Relaxed point defects in Ca2SeS (P3m1)

Each is one defect in a periodic cell, named by the atoms that it adds and removes. Nearby atoms may have rearranged, and its site needn't be the most stable one. Unless it was free, the lattice is the bulk crystal's, which may come from another functional.

Ca in place of one Se atom (Ca91S45Se44, charge +2), loosely relaxed in r2SCAN+rVV10:
180
Lattice="12.2101 0 0 6.105 10.5742 0 0 0 34.0176" pbc="T T T"
Se 14.242 5.947 1.737
Se 16.214 9.365 1.739
Se 4.12 2.347 1.762
Se 8.169 2.328 1.794
Se 6.11 5.87 1.808
Se 10.21 5.859 1.796
Se 8.166 9.358 1.766
Se 12.17 9.424 1.8
Se 12.309 2.29 2.043
Ca 2.275 3.736 3.405
Ca 6.033 10.25 3.405
Ca 10.122 3.55 3.531
Ca 14.189 10.549 3.548
Ca 3.999 0.036 3.588
Ca 6.154 3.504 3.564
Ca 8.18 7.012 3.561
Ca 16.274 7.049 3.555
Ca 12.198 7.107 3.553
Se 10.193 1.089 5.385
Se 6.085 1.169 5.385
Se 4.138 4.718 5.38
Se 8.174 4.677 5.381
Se 12.296 4.719 5.385
Se 6.124 8.142 5.379
Se 10.165 8.242 5.385
Se 14.251 8.217 5.386
Ca 12.764 2.026 5.478
Ca 4.003 0.035 7.18
Ca 6.159 3.505 7.197
Ca 10.105 3.561 7.235
Ca 8.184 7.01 7.2
Ca 12.198 7.11 7.213
Ca 16.275 7.051 7.206
Ca 14.188 10.551 7.219
Ca 2.312 3.779 7.376
Ca 6.019 10.197 7.373
Se 12.329 2.279 8.675
Se 8.173 2.33 8.981
Se 4.126 2.351 9.013
Se 6.111 5.873 8.959
Se 10.213 5.858 8.979
Se 14.242 5.962 9.047
Se 8.169 9.355 9.008
Se 12.169 9.427 8.972
Se 16.205 9.363 9.043
Ca 2.056 3.521 10.829
Ca 6.136 3.532 10.816
Ca 10.199 3.514 10.793
Ca 4.096 7.039 10.846
Ca 8.153 7.024 10.814
Ca 12.199 7.083 10.832
Ca 6.122 10.565 10.825
Ca 10.185 10.572 10.826
Ca 14.216 10.572 10.833
Se 2.029 1.176 12.548
Se 10.192 1.174 12.536
Se 12.218 4.687 12.537
Se 6.105 1.177 12.575
Se 4.082 4.688 12.569
Se 8.169 4.683 12.556
Se 6.123 8.222 12.567
Se 10.172 8.224 12.576
Se 14.248 8.221 12.582
Ca 4.075 -0.001 14.397
Ca 2.043 3.522 14.396
Ca 6.119 3.521 14.394
Ca 10.187 3.518 14.387
Ca 4.077 7.048 14.4
Ca 8.15 7.04 14.394
Ca 12.217 7.045 14.395
Ca 6.11 10.57 14.395
Ca 14.254 10.572 14.395
Se 4.079 2.349 16.09
Se 8.154 2.347 16.09
Se 12.219 2.348 16.087
Se 6.115 5.872 16.091
Se 10.187 5.867 16.088
Se 14.252 5.87 16.09
Se 8.147 9.396 16.088
Se 12.218 9.398 16.09
Se 16.289 9.399 16.091
Ca 2.044 1.171 17.847
Ca 6.114 1.172 17.847
Ca 10.186 1.172 17.849
Ca 4.078 4.697 17.849
Ca 8.151 4.698 17.846
Ca 12.219 4.697 17.849
Ca 6.114 8.224 17.849
Ca 10.183 8.221 17.846
Ca 14.253 8.222 17.849
S 2.043 3.521 19.443
S 6.115 3.523 19.44
S 10.184 3.522 19.443
S 4.079 7.047 19.442
S 8.149 7.047 19.442
S 12.218 7.048 19.443
S 6.115 10.573 19.444
S 10.183 10.572 19.441
S 14.254 10.573 19.443
Ca 4.079 2.347 21.07
Ca 8.147 2.349 21.072
Ca 12.218 2.347 21.073
Ca 6.114 5.871 21.072
Ca 10.182 5.872 21.072
Ca 14.253 5.872 21.071
Ca 8.148 9.397 21.071
Ca 12.217 9.398 21.072
Ca 16.289 9.398 21.071
S 2.043 1.173 22.683
S 6.112 1.173 22.684
S 10.181 1.172 22.683
S 4.077 4.697 22.683
S 8.148 4.698 22.684
S 12.217 4.698 22.683
S 6.112 8.222 22.683
S 10.182 8.222 22.683
S 14.253 8.223 22.683
Ca 2.041 3.523 24.295
Ca 6.113 3.523 24.294
Ca 10.182 3.522 24.294
Ca 4.077 7.047 24.294
Ca 8.147 7.046 24.294
Ca 12.217 7.047 24.294
Ca 6.112 10.572 24.294
Ca 10.183 10.572 24.295
Ca 14.251 10.572 24.295
S 4.076 2.348 25.923
S 8.147 2.347 25.923
S 12.215 2.347 25.921
S 6.111 5.871 25.922
S 10.182 5.871 25.922
S 14.252 5.872 25.923
S 8.146 9.396 25.923
S 12.217 9.395 25.924
S 16.286 9.396 25.923
Ca 2.039 1.173 27.517
Ca 6.113 1.171 27.517
Ca 10.183 1.172 27.517
Ca 4.077 4.699 27.519
Ca 8.147 4.697 27.517
Ca 12.217 4.696 27.517
Ca 6.111 8.22 27.518
Ca 10.182 8.22 27.518
Ca 14.253 8.22 27.52
S 2.04 3.52 29.163
S 6.113 3.519 29.162
S 10.181 3.52 29.163
S 4.079 7.045 29.167
S 8.148 7.044 29.162
S 12.216 7.041 29.163
S 6.109 10.57 29.163
S 10.178 10.573 29.159
S 14.255 10.573 29.162
Ca 4.077 2.346 30.739
Ca 8.15 2.346 30.745
Ca 12.214 2.348 30.74
Ca 6.12 5.867 30.741
Ca 10.182 5.868 30.744
Ca 14.251 5.87 30.743
Ca 8.147 9.395 30.737
Ca 12.214 9.397 30.733
Ca 16.287 9.397 30.746
S 2.028 1.175 32.414
S 6.106 1.175 32.392
S 10.194 1.176 32.426
S 4.079 4.688 32.399
S 8.165 4.684 32.409
S 12.216 4.683 32.425
S 6.12 8.223 32.4
S 10.174 8.222 32.392
S 14.244 8.222 32.387
Ca 4.089 7.039 33.944
Ca 2.049 3.516 33.96
Ca 6.129 3.527 33.972
Ca 10.196 3.513 33.996
Ca 8.15 7.026 33.974
Ca 12.2 7.072 33.959
Ca 6.119 10.566 33.963
Ca 10.183 10.57 33.962
Ca 14.222 10.57 33.956

Ca in place of one Se atom (Ca91S45Se44, charge +4), loosely relaxed in r2SCAN+rVV10:
180
Lattice="12.2101 0 0 6.105 10.5742 0 0 0 34.0176" pbc="T T T"
Se 14.234 6.004 1.681
Se 16.166 9.344 1.684
Se 12.229 9.389 1.735
Se 4.106 2.339 1.806
Se 8.189 2.321 1.788
Se 10.227 5.846 1.792
Se 6.104 5.878 1.822
Se 8.174 9.377 1.819
Se 12.455 2.204 2.386
Ca 2.305 3.901 3.343
Ca 5.913 10.139 3.35
Ca 10.305 10.501 3.433
Ca 6.171 3.504 3.545
Ca 10.096 3.563 3.519
Ca 8.191 6.995 3.545
Ca 16.27 7.048 3.533
Ca 12.208 7.104 3.528
Ca 14.195 10.544 3.522
Se 10.175 1.044 5.387
Se 6.024 1.159 5.384
Ca 12.661 2.084 5.387
Se 4.122 4.66 5.387
Se 8.171 4.671 5.384
Se 12.314 4.752 5.388
Se 6.16 8.172 5.387
Se 14.26 8.212 5.385
Se 10.141 8.302 5.384
Ca 6.171 3.502 7.226
Ca 8.192 6.995 7.225
Ca 16.272 7.048 7.24
Ca 12.208 7.105 7.242
Ca 14.196 10.542 7.248
Ca 10.092 3.563 7.25
Ca 10.308 10.499 7.335
Ca 2.304 3.903 7.431
Ca 5.909 10.14 7.425
Se 12.451 2.208 8.393
Se 4.106 2.337 8.965
Se 8.19 2.318 8.983
Se 10.228 5.845 8.98
Se 6.107 5.874 8.951
Se 8.176 9.375 8.952
Se 12.23 9.388 9.036
Se 14.235 6.005 9.094
Se 16.165 9.341 9.092
Ca 6.125 3.526 10.839
Ca 8.15 7.032 10.839
Ca 8.12 0.005 10.905
Ca 2.083 3.53 10.882
Ca 10.141 3.545 10.866
Ca 4.102 7.031 10.908
Ca 12.194 7.067 10.906
Ca 6.129 10.539 10.873
Ca 10.185 10.573 10.884
Se 2.023 1.178 12.541
Se 10.208 1.183 12.532
Se 12.216 4.662 12.534
Se 6.098 1.186 12.58
Se 4.085 4.677 12.577
Se 8.144 4.694 12.561
Se 6.129 8.223 12.574
Se 10.157 8.224 12.58
Se 14.252 8.217 12.604
Ca 2.04 3.518 14.44
Ca 6.112 3.518 14.439
Ca 10.179 3.518 14.432
Ca 4.074 7.043 14.448
Ca 8.146 7.04 14.438
Ca 12.214 7.044 14.437
Ca 6.109 10.571 14.441
Ca 10.18 10.571 14.439
Ca 14.249 10.57 14.438
Se 4.073 2.346 16.1
Se 8.151 2.345 16.097
Se 12.215 2.348 16.098
Se 6.112 5.87 16.103
Se 10.185 5.867 16.097
Se 14.246 5.867 16.1
Se 8.145 9.398 16.098
Se 12.215 9.396 16.1
Se 16.286 9.4 16.1
Ca 2.04 1.171 17.878
Ca 6.111 1.171 17.875
Ca 10.18 1.173 17.88
Ca 4.074 4.696 17.878
Ca 8.148 4.696 17.874
Ca 12.215 4.697 17.88
Ca 6.111 8.222 17.878
Ca 10.18 8.22 17.876
Ca 14.248 8.22 17.877
S 0.005 -0.001 19.45
S 2.039 3.521 19.45
S 6.112 3.523 19.446
S 10.18 3.523 19.45
S 4.075 7.049 19.448
S 8.146 7.045 19.448
S 12.215 7.049 19.45
S 10.181 10.572 19.448
S 14.249 10.571 19.448
Ca 4.075 2.349 21.081
Ca 8.144 2.348 21.082
Ca 12.214 2.348 21.084
Ca 6.109 5.873 21.083
Ca 10.179 5.873 21.082
Ca 14.25 5.873 21.08
Ca 8.145 9.397 21.08
Ca 12.214 9.399 21.084
Ca 16.285 9.399 21.081
S 2.04 1.174 22.685
S 6.109 1.175 22.685
S 10.179 1.174 22.685
S 4.073 4.699 22.685
S 8.144 4.699 22.685
S 12.215 4.7 22.684
S 6.109 8.225 22.685
S 10.178 8.223 22.685
S 14.25 8.222 22.685
Ca 0.003 0.001 24.283
Ca 4.076 0 24.283
Ca 8.144 0.001 24.282
Ca 2.039 3.526 24.283
Ca 6.108 3.526 24.283
Ca 10.181 3.525 24.281
Ca 4.076 7.049 24.283
Ca 8.144 7.049 24.283
Ca 12.214 7.05 24.284
S 4.072 2.35 25.919
S 8.146 2.351 25.918
S 12.214 2.35 25.92
S 6.11 5.874 25.92
S 10.178 5.873 25.918
S 14.249 5.876 25.92
S 8.143 9.401 25.919
S 12.216 9.399 25.921
S 16.282 9.399 25.919
Ca 2.038 1.177 27.488
Ca 6.111 1.176 27.483
Ca 10.181 1.176 27.486
Ca 4.074 4.702 27.485
Ca 8.146 4.701 27.486
Ca 12.215 4.7 27.486
Ca 6.108 8.227 27.485
Ca 10.181 8.224 27.482
Ca 14.25 8.226 27.489
S 0.003 0.002 29.159
S 4.072 0.001 29.155
S 8.148 0.008 29.159
S 2.037 3.525 29.158
S 6.111 3.524 29.152
S 10.181 3.524 29.161
S 4.076 7.049 29.159
S 12.21 7.044 29.16
S 8.146 7.05 29.153
Ca 4.077 2.352 30.687
Ca 8.144 2.356 30.695
Ca 12.217 2.351 30.699
Ca 6.117 5.873 30.689
Ca 10.175 5.875 30.695
Ca 14.25 5.875 30.693
Ca 8.146 9.4 30.689
Ca 12.215 9.402 30.69
Ca 16.286 9.403 30.695
S 2.022 1.184 32.431
S 6.098 1.191 32.387
S 10.211 1.192 32.438
S 4.083 4.683 32.392
S 8.143 4.701 32.406
S 12.213 4.664 32.438
S 6.128 8.229 32.396
S 10.158 8.226 32.387
S 14.249 8.224 32.363
Ca 4.078 0 33.899
Ca 8.122 0.008 33.878
Ca 2.081 3.534 33.902
Ca 6.119 3.53 33.949
Ca 10.135 3.552 33.917
Ca 4.095 7.038 33.878
Ca 12.195 7.067 33.878
Ca 6.126 10.542 33.913
Ca 8.147 7.04 33.95

Ca in place of one Se atom (Ca91S45Se44, charge +3, atomic moments summing to 0.2 μB), loosely relaxed in r2SCAN+rVV10:
180
Lattice="12.2101 0 0 6.105 10.5742 0 0 0 34.0176" pbc="T T T"
Se 14.24 5.97 1.712
Se 16.195 9.356 1.715
Se 4.115 2.342 1.785
Se 8.177 2.322 1.79
Se 6.111 5.874 1.814
Se 10.22 5.857 1.794
Se 8.176 9.367 1.793
Se 12.191 9.412 1.774
Se 12.372 2.254 2.22
Ca 2.299 3.817 3.378
Ca 5.981 10.188 3.38
Ca 10.099 3.562 3.526
Ca 16.275 7.045 3.545
Ca 12.208 7.108 3.542
Ca 14.192 10.543 3.54
Ca 10.203 10.559 3.525
Ca 6.163 3.506 3.555
Ca 8.186 7.004 3.557
Se 10.187 1.062 5.386
Se 6.066 1.169 5.385
Ca 12.701 2.061 5.385
Se 4.135 4.691 5.386
Se 8.171 4.675 5.385
Se 12.312 4.737 5.385
Se 6.139 8.153 5.386
Se 14.261 8.21 5.385
Se 10.161 8.259 5.385
Ca 6.165 3.504 7.216
Ca 10.099 3.561 7.244
Ca 8.188 7.003 7.215
Ca 16.275 7.045 7.226
Ca 12.208 7.107 7.229
Ca 14.193 10.542 7.231
Ca 10.202 10.559 7.244
Ca 2.3 3.816 7.393
Ca 5.982 10.188 7.391
Se 12.374 2.253 8.549
Se 4.116 2.34 8.987
Se 8.18 2.322 8.982
Se 6.113 5.872 8.956
Se 10.222 5.854 8.979
Se 8.177 9.366 8.979
Se 12.189 9.413 8.995
Se 14.242 5.969 9.06
Se 16.197 9.355 9.057
Ca 2.066 3.523 10.848
Ca 6.128 3.529 10.826
Ca 10.172 3.53 10.827
Ca 8.151 7.029 10.825
Ca 6.127 10.556 10.843
Ca 4.099 7.034 10.87
Ca 12.202 7.074 10.862
Ca 10.184 10.573 10.853
Ca 14.221 10.572 10.863
Se 2.026 1.178 12.542
Se 10.199 1.177 12.531
Se 12.217 4.675 12.533
Se 6.103 1.181 12.575
Se 4.08 4.681 12.57
Se 8.157 4.688 12.557
Se 6.124 8.224 12.567
Se 10.166 8.221 12.575
Se 14.252 8.218 12.589
Ca 2.04 3.518 14.415
Ca 6.114 3.52 14.415
Ca 10.183 3.517 14.409
Ca 4.075 7.044 14.421
Ca 8.146 7.04 14.415
Ca 12.215 7.044 14.413
Ca 6.111 10.571 14.414
Ca 10.177 10.572 14.414
Ca 14.25 10.57 14.415
Se 4.074 2.347 16.096
Se 8.151 2.345 16.095
Se 12.217 2.346 16.093
Se 6.111 5.871 16.096
Se 10.184 5.867 16.093
Se 14.249 5.866 16.096
Se 8.145 9.397 16.095
Se 12.213 9.397 16.094
Se 16.289 9.4 16.096
Ca 2.04 1.172 17.865
Ca 6.11 1.17 17.862
Ca 10.182 1.173 17.865
Ca 4.077 4.697 17.864
Ca 8.146 4.698 17.861
Ca 12.214 4.695 17.865
Ca 6.112 8.22 17.864
Ca 10.181 8.221 17.862
Ca 14.248 8.222 17.86
S 2.041 3.524 19.447
S 6.112 3.52 19.447
S 10.179 3.523 19.449
S 4.072 7.049 19.447
S 8.148 7.048 19.448
S 12.216 7.046 19.449
S 6.109 10.571 19.447
S 10.18 10.572 19.447
S 14.252 10.572 19.448
Ca 4.074 2.348 21.076
Ca 8.144 2.348 21.078
Ca 12.216 2.346 21.075
Ca 6.109 5.873 21.074
Ca 10.179 5.873 21.078
Ca 14.251 5.871 21.079
Ca 8.144 9.399 21.076
Ca 12.214 9.399 21.076
Ca 16.286 9.398 21.079
S 2.04 1.174 22.686
S 6.108 1.174 22.685
S 10.18 1.175 22.685
S 4.077 4.698 22.685
S 8.143 4.699 22.684
S 12.214 4.697 22.684
S 6.112 8.221 22.685
S 10.179 8.224 22.684
S 14.248 8.224 22.683
Ca 4.076 -0.001 24.29
Ca 8.145 -0.001 24.287
Ca 2.04 3.526 24.287
Ca 6.111 3.523 24.29
Ca 10.179 3.525 24.288
Ca 4.073 7.049 24.286
Ca 8.147 7.048 24.29
Ca 12.215 7.048 24.288
Ca 6.108 10.573 24.287
S 8.146 2.348 25.921
S 12.215 2.349 25.92
S 4.073 2.35 25.921
S 6.108 5.875 25.92
S 10.182 5.873 25.922
S 14.25 5.874 25.921
S 8.142 9.399 25.92
S 12.217 9.397 25.923
S 16.285 9.398 25.921
Ca 2.04 1.174 27.503
Ca 6.111 1.176 27.5
Ca 10.182 1.174 27.503
Ca 4.076 4.7 27.504
Ca 8.146 4.7 27.5
Ca 12.217 4.699 27.502
Ca 6.111 8.224 27.504
Ca 10.179 8.224 27.499
Ca 14.253 8.223 27.505
S 0.005 0.001 29.16
S 4.075 -0.001 29.158
S 8.147 0.003 29.16
S 2.038 3.522 29.161
S 6.114 3.523 29.16
S 10.182 3.523 29.162
S 4.079 7.047 29.164
S 8.148 7.046 29.16
S 12.212 7.044 29.16
Ca 4.076 2.349 30.713
Ca 12.215 2.349 30.721
Ca 8.15 2.35 30.722
Ca 6.119 5.871 30.719
Ca 10.182 5.871 30.722
Ca 14.25 5.872 30.718
Ca 8.146 9.4 30.714
Ca 12.216 9.399 30.716
Ca 16.289 9.403 30.72
S 2.025 1.182 32.425
S 6.103 1.185 32.389
S 10.204 1.184 32.438
S 4.079 4.684 32.397
S 8.157 4.691 32.409
S 12.217 4.672 32.436
S 6.124 8.23 32.401
S 10.166 8.225 32.39
S 14.252 8.222 32.375
Ca 4.079 -0.001 33.932
Ca 8.117 0 33.919
Ca 2.066 3.524 33.938
Ca 4.095 7.037 33.914
Ca 12.201 7.072 33.919
Ca 6.126 10.557 33.946
Ca 6.124 3.53 33.962
Ca 10.167 3.534 33.961
Ca 8.149 7.034 33.963
